Relaxed surfaces of GdKC2O6 (Pmc21)

Miller indices refer to the conventional cell with roughly a = 4.9 Å, b = 8.7 Å, c = 6.1 Å. A slab's termination, or an adsorbate's site, needn't be the most stable one. Unless it was free, the lattice is the bulk crystal's, which may come from another functional.

A (010) slab (8 C, 4 Gd, 4 K and 24 O atoms, net moment 28 μB), relaxed in r2SCAN:
40
Lattice="4.9976 0 0 0 6.3123 0 0 0 32.1432" pbc="T T F"
O 1.385 3.186 8.436
O 3.612 3.186 8.436
C 2.499 3.781 8.613
O 2.499 5.014 9.068
Gd 0 4.579 9.579
K 2.499 1.395 10.465
O 0 0.22 10.789
O 1.095 3.629 11.425
O 3.903 3.629 11.425
C 0 0.422 12.066
C 0 3.509 12.087
O 1.095 0.549 12.717
O 3.903 0.549 12.717
O 0 3.347 13.363
K 2.499 4.695 13.415
Gd 0 1.447 14.646
O 2.499 2.106 14.647
C 2.499 2.642 15.803
O 1.358 6.029 15.775
O 3.639 6.029 15.775
C 2.499 5.798 16.34
O 1.358 2.873 16.369
O 3.639 2.873 16.369
Gd 0 4.603 17.497
O 2.499 5.262 17.496
K 2.499 1.539 18.728
O 0 0.191 18.78
O 1.095 3.705 19.426
O 3.903 3.705 19.426
C 0 0.353 20.056
C 0 3.578 20.077
O 1.095 0.473 20.718
O 3.903 0.473 20.718
O 0 3.376 21.354
K 2.499 4.551 21.678
Gd 0 1.423 22.564
O 2.499 1.857 23.075
C 2.499 0.625 23.53
O 1.385 0.03 23.707
O 3.612 0.03 23.707
